Relaxed surfaces of NiIn4Ag27 (Pm-3m)

Miller indices refer to the conventional cell with roughly a = 8.3 Å. A slab's termination, or an adsorbate's site, needn't be the most stable one. Unless it was free, the lattice is the bulk crystal's, which may come from another functional.

A (111) slab (54 Ag, 8 In and 2 Ni atoms), relaxed in RPBE with the first 32 atoms held:
64
Lattice="11.9746 0 0 5.9873 10.3703 0 0 0 21.7888" pbc="T T F"
In 5.987 3.457 5.824
In 11.975 3.456 5.796
In 8.98 8.643 5.796
In 14.969 8.643 5.796
Ag 1.497 0.864 6.006
Ag 4.495 0.853 6.016
Ag 7.48 0.853 6.016
Ag 10.478 0.864 6.006
Ag 2.987 3.466 6.016
Ag 8.988 3.466 6.016
Ag 4.479 6.051 6.016
Ag 7.496 6.051 6.016
Ag 5.987 8.642 6.006
Ag 10.512 6.069 6.082
Ag 13.438 6.069 6.082
Ag 11.975 8.603 6.082
Ag 2.994 1.728 8.442
Ag 8.981 1.728 8.442
Ag 11.975 1.734 8.433
Ag 10.507 4.371 8.442
Ag 13.442 4.371 8.442
Ag 5.987 6.914 8.442
Ag 9.039 6.914 8.442
Ni 11.975 6.914 8.442
Ag 14.91 6.914 8.442
Ag 7.489 9.503 8.433
Ag 10.507 9.456 8.442
Ag 13.442 9.456 8.442
Ag 16.46 9.503 8.433
Ag 5.987 1.722 8.45
Ag 4.485 4.324 8.45
Ag 7.489 4.324 8.45
Ag 11.975 5.226 10.824
Ag 10.513 7.757 10.824
Ag 13.436 7.757 10.824
Ag 3.005 0 10.871
In 5.987 0 10.946
Ag 8.97 0 10.871
Ag 1.503 2.602 10.871
Ag 4.498 2.597 10.873
Ag 7.477 2.597 10.873
Ag 10.472 2.602 10.871
In 2.994 5.185 10.946
Ag 5.987 5.177 10.873
In 8.981 5.185 10.946
Ag 4.485 7.768 10.871
Ag 7.49 7.768 10.871
In 0 0 10.952
Ni 5.987 3.457 12.995
Ag 11.975 3.468 13.275
Ag 8.99 8.637 13.275
Ag 14.959 8.637 13.275
Ag 1.539 0.888 13.364
Ag 10.436 0.888 13.364
Ag 4.523 0.951 13.364
Ag 7.451 0.951 13.364
Ag 3.085 3.442 13.364
Ag 8.889 3.442 13.364
Ag 4.549 5.977 13.364
Ag 7.425 5.977 13.364
Ag 10.492 6.057 13.353
Ag 13.457 6.057 13.353
Ag 5.987 8.594 13.364
Ag 11.975 8.626 13.353

A (111) slab (54 Ag, 8 In and 2 Ni atoms), relaxed in RPBE with the first 32 atoms held:
64
Lattice="11.9746 0 0 5.9873 10.3703 0 0 0 21.7888" pbc="T T F"
Ag 1.528 0.882 5.939
Ag 4.525 0.941 5.923
Ag 7.45 0.941 5.923
Ag 10.446 0.882 5.939
Ag 3.077 3.448 5.923
Ag 8.898 3.448 5.923
Ag 4.54 5.982 5.923
Ag 7.435 5.982 5.923
Ag 5.987 8.606 5.939
Ag 11.975 3.467 6
Ag 10.485 6.054 5.955
Ag 13.464 6.054 5.955
Ag 8.99 8.637 6
Ag 11.975 8.633 5.955
Ag 14.959 8.637 6
Ni 5.987 3.457 6.229
In 0 0 8.403
Ag 3.004 0 8.403
In 5.987 0 8.403
Ag 8.971 0 8.403
Ag 1.502 2.602 8.403
Ag 4.52 2.609 8.355
Ag 7.455 2.609 8.355
Ag 10.473 2.602 8.403
In 2.994 5.185 8.403
Ag 5.987 5.152 8.355
In 8.981 5.185 8.403
Ag 4.485 7.769 8.403
Ag 7.489 7.769 8.403
Ag 11.975 5.219 8.45
Ag 10.507 7.761 8.45
Ag 13.442 7.761 8.45
Ag 3.002 1.733 10.834
Ag 5.987 1.739 10.846
Ag 8.972 1.733 10.834
Ag 4.499 4.316 10.846
Ag 7.475 4.316 10.846
Ag 10.519 4.364 10.846
Ag 13.43 4.364 10.846
Ag 5.987 6.904 10.834
Ag 9.039 6.928 10.846
Ni 11.975 6.914 10.82
Ag 14.911 6.928 10.846
Ag 10.494 9.449 10.846
Ag 13.455 9.449 10.846
Ag 11.975 1.758 10.855
Ag 7.51 9.491 10.855
Ag 16.44 9.491 10.855
Ag 10.513 6.069 13.196
Ag 13.437 6.069 13.196
Ag 11.975 8.602 13.196
Ag 1.497 0.864 13.269
Ag 4.494 0.853 13.268
Ag 7.48 0.853 13.268
Ag 10.477 0.864 13.269
Ag 2.986 3.466 13.268
Ag 8.989 3.466 13.268
Ag 4.479 6.052 13.268
Ag 7.496 6.052 13.268
Ag 5.987 8.641 13.269
In 5.987 3.457 13.477
In 11.975 3.456 13.497
In 8.981 8.642 13.497
In 14.969 8.642 13.497

A (111) slab with H added as an adsorbate (54 Ag, 1 H, 8 In and 2 Ni atoms), relaxed in RPBE with the first 32 atoms held:
65
Lattice="11.9746 0 0 5.9873 10.3703 0 0 0 21.7888" pbc="T T F"
In 5.987 3.457 5.824
In 11.975 3.456 5.796
In 8.98 8.643 5.796
In 14.969 8.643 5.796
Ag 1.497 0.864 6.006
Ag 4.495 0.853 6.016
Ag 7.48 0.853 6.016
Ag 10.478 0.864 6.006
Ag 2.987 3.466 6.016
Ag 8.988 3.466 6.016
Ag 4.479 6.051 6.016
Ag 7.496 6.051 6.016
Ag 5.987 8.642 6.006
Ag 10.512 6.069 6.082
Ag 13.438 6.069 6.082
Ag 11.975 8.603 6.082
Ag 2.994 1.728 8.442
Ag 8.981 1.728 8.442
Ag 11.975 1.734 8.433
Ag 10.507 4.371 8.442
Ag 13.442 4.371 8.442
Ag 5.987 6.914 8.442
Ag 9.039 6.914 8.442
Ni 11.975 6.914 8.442
Ag 14.91 6.914 8.442
Ag 7.489 9.503 8.433
Ag 10.507 9.456 8.442
Ag 13.442 9.456 8.442
Ag 16.46 9.503 8.433
Ag 5.987 1.722 8.45
Ag 4.485 4.324 8.45
Ag 7.489 4.324 8.45
Ag 5.987 5.177 10.837
Ag 11.975 5.224 10.815
Ag 10.515 7.756 10.816
Ag 13.434 7.756 10.816
In 5.987 0.003 10.944
Ag 1.504 2.6 10.864
Ag 4.508 2.598 10.888
Ag 7.466 2.598 10.888
Ag 10.471 2.6 10.864
In 2.999 5.179 10.948
In 8.975 5.179 10.948
Ag 4.488 7.751 10.88
Ag 7.486 7.751 10.88
In 5.987 10.366 10.937
Ag 8.992 10.363 10.863
Ag 14.957 10.363 10.863
Ni 5.987 3.52 13.063
Ag 1.535 0.876 13.349
Ag 10.44 0.876 13.349
Ag 11.975 3.46 13.271
Ag 10.493 6.05 13.342
Ag 13.456 6.05 13.342
Ag 5.987 8.615 13.343
Ag 8.985 8.616 13.273
Ag 11.975 8.623 13.348
Ag 14.964 8.616 13.273
Ag 4.52 0.933 13.354
Ag 7.455 0.933 13.354
Ag 3.055 3.421 13.359
Ag 8.919 3.421 13.359
Ag 4.527 5.972 13.384
Ag 7.448 5.972 13.384
H 5.987 4.686 14.13

A (111) slab with H added as an adsorbate (54 Ag, 1 H, 8 In and 2 Ni atoms), relaxed in RPBE with the first 32 atoms held:
65
Lattice="11.9746 0 0 5.9873 10.3703 0 0 0 21.7888" pbc="T T F"
In 5.987 3.457 5.824
In 11.975 3.456 5.796
In 8.98 8.643 5.796
In 14.969 8.643 5.796
Ag 1.497 0.864 6.006
Ag 4.495 0.853 6.016
Ag 7.48 0.853 6.016
Ag 10.478 0.864 6.006
Ag 2.987 3.466 6.016
Ag 8.988 3.466 6.016
Ag 4.479 6.051 6.016
Ag 7.496 6.051 6.016
Ag 5.987 8.642 6.006
Ag 10.512 6.069 6.082
Ag 13.438 6.069 6.082
Ag 11.975 8.603 6.082
Ag 2.994 1.728 8.442
Ag 8.981 1.728 8.442
Ag 11.975 1.734 8.433
Ag 10.507 4.371 8.442
Ag 13.442 4.371 8.442
Ag 5.987 6.914 8.442
Ag 9.039 6.914 8.442
Ni 11.975 6.914 8.442
Ag 14.91 6.914 8.442
Ag 7.489 9.503 8.433
Ag 10.507 9.456 8.442
Ag 13.442 9.456 8.442
Ag 16.46 9.503 8.433
Ag 5.987 1.722 8.45
Ag 4.485 4.324 8.45
Ag 7.489 4.324 8.45
Ag 11.975 5.227 10.818
Ag 10.514 7.757 10.818
Ag 13.435 7.757 10.818
In 0 0 10.939
Ag 3.009 0.002 10.871
Ag 8.965 0.002 10.871
Ag 1.507 2.605 10.871
Ag 4.504 2.6 10.864
Ag 7.471 2.6 10.864
Ag 10.468 2.605 10.871
Ag 5.987 5.17 10.864
Ag 4.484 7.763 10.871
Ag 7.49 7.763 10.871
In 5.987 0.01 10.952
In 3.002 5.18 10.952
In 8.973 5.18 10.952
Ni 5.987 3.457 13.055
Ag 1.534 0.886 13.345
Ag 10.44 0.886 13.345
Ag 11.975 3.468 13.27
Ag 10.491 6.057 13.345
Ag 13.458 6.057 13.345
Ag 5.987 8.599 13.345
Ag 8.991 8.636 13.27
Ag 11.975 8.627 13.345
Ag 14.958 8.636 13.27
Ag 4.524 0.947 13.367
Ag 7.451 0.947 13.367
Ag 3.082 3.445 13.367
Ag 8.893 3.445 13.367
Ag 4.545 5.979 13.367
Ag 7.429 5.979 13.367
H 5.987 3.457 14.541

A (111) slab with Cl added as an adsorbate (54 Ag, 1 Cl, 8 In and 2 Ni atoms), relaxed in RPBE with the first 32 atoms held:
65
Lattice="11.9746 0 0 5.9873 10.3703 0 0 0 21.7888" pbc="T T F"
In 5.987 3.457 5.824
In 11.975 3.456 5.796
In 8.98 8.643 5.796
In 14.969 8.643 5.796
Ag 1.497 0.864 6.006
Ag 4.495 0.853 6.016
Ag 7.48 0.853 6.016
Ag 10.478 0.864 6.006
Ag 2.987 3.466 6.016
Ag 8.988 3.466 6.016
Ag 4.479 6.051 6.016
Ag 7.496 6.051 6.016
Ag 5.987 8.642 6.006
Ag 10.512 6.069 6.082
Ag 13.438 6.069 6.082
Ag 11.975 8.603 6.082
Ag 2.994 1.728 8.442
Ag 8.981 1.728 8.442
Ag 11.975 1.734 8.433
Ag 10.507 4.371 8.442
Ag 13.442 4.371 8.442
Ag 5.987 6.914 8.442
Ag 9.039 6.914 8.442
Ni 11.975 6.914 8.442
Ag 14.91 6.914 8.442
Ag 7.489 9.503 8.433
Ag 10.507 9.456 8.442
Ag 13.442 9.456 8.442
Ag 16.46 9.503 8.433
Ag 5.987 1.722 8.45
Ag 4.485 4.324 8.45
Ag 7.489 4.324 8.45
Ag 11.971 5.229 10.807
Ag 10.512 7.758 10.815
Ag 13.432 7.759 10.807
Ag 3.004 0.002 10.859
In 5.991 0.008 10.935
In 11.97 0.003 10.92
Ag 1.518 2.604 10.878
Ag 4.514 2.604 10.907
Ag 7.467 2.603 10.89
Ag 10.481 2.602 10.851
In 3.002 5.18 10.942
Ag 5.989 5.159 10.907
In 8.976 5.178 10.935
Ag 4.492 7.753 10.878
Ag 7.488 7.768 10.859
Ag 14.962 10.363 10.851
Ni 6.077 3.405 13.111
Ag 1.513 0.868 13.34
Ag 4.498 0.876 13.324
Ag 7.482 0.907 13.338
Ag 10.446 0.883 13.34
Ag 2.987 3.428 13.348
Ag 8.943 3.437 13.338
Ag 11.965 3.466 13.269
Ag 7.478 6.037 13.324
Ag 4.513 6.069 13.348
Ag 10.493 6.058 13.341
Ag 13.437 6.069 13.319
Ag 5.992 8.626 13.34
Ag 8.989 8.638 13.272
Ag 11.974 8.624 13.341
Ag 14.955 8.645 13.269
Cl 5.283 3.863 15.113

A (111) slab with Cl added as an adsorbate (54 Ag, 1 Cl, 8 In and 2 Ni atoms), relaxed in RPBE with the first 32 atoms held:
65
Lattice="11.9746 0 0 5.9873 10.3703 0 0 0 21.7888" pbc="T T F"
In 5.987 3.457 5.824
In 11.975 3.456 5.796
In 8.98 8.643 5.796
In 14.969 8.643 5.796
Ag 1.497 0.864 6.006
Ag 4.495 0.853 6.016
Ag 7.48 0.853 6.016
Ag 10.478 0.864 6.006
Ag 2.987 3.466 6.016
Ag 8.988 3.466 6.016
Ag 4.479 6.051 6.016
Ag 7.496 6.051 6.016
Ag 5.987 8.642 6.006
Ag 10.512 6.069 6.082
Ag 13.438 6.069 6.082
Ag 11.975 8.603 6.082
Ag 2.994 1.728 8.442
Ag 8.981 1.728 8.442
Ag 11.975 1.734 8.433
Ag 10.507 4.371 8.442
Ag 13.442 4.371 8.442
Ag 5.987 6.914 8.442
Ag 9.039 6.914 8.442
Ni 11.975 6.914 8.442
Ag 14.91 6.914 8.442
Ag 7.489 9.503 8.433
Ag 10.507 9.456 8.442
Ag 13.442 9.456 8.442
Ag 16.46 9.503 8.433
Ag 5.987 1.722 8.45
Ag 4.485 4.324 8.45
Ag 7.489 4.324 8.45
Ag 11.971 5.226 10.811
Ag 10.512 7.754 10.81
Ag 13.433 7.755 10.806
Ag 3.011 0.012 10.877
In 5.984 0.01 10.94
Ag 8.97 0 10.854
Ag 1.516 2.601 10.877
Ag 4.514 2.606 10.913
Ag 7.469 2.612 10.893
Ag 10.478 2.603 10.855
In 3.001 5.177 10.94
Ag 5.997 5.161 10.893
In 8.977 5.182 10.941
Ag 4.486 7.768 10.854
Ag 7.494 7.772 10.855
In 17.959 10.369 10.92
Ni 6.055 3.495 13.115
Ag 1.5 0.866 13.335
Ag 4.491 0.859 13.347
Ag 7.505 0.898 13.318
Ag 10.452 0.882 13.34
Ag 8.945 3.446 13.344
Ag 2.991 3.459 13.347
Ag 11.969 3.468 13.272
Ag 4.531 6.049 13.318
Ag 7.457 6.022 13.344
Ag 10.493 6.058 13.345
Ag 13.45 6.067 13.333
Ag 5.99 8.609 13.34
Ag 8.988 8.631 13.271
Ag 11.98 8.614 13.333
Ag 14.963 8.638 13.265
Cl 5.268 3.033 15.118
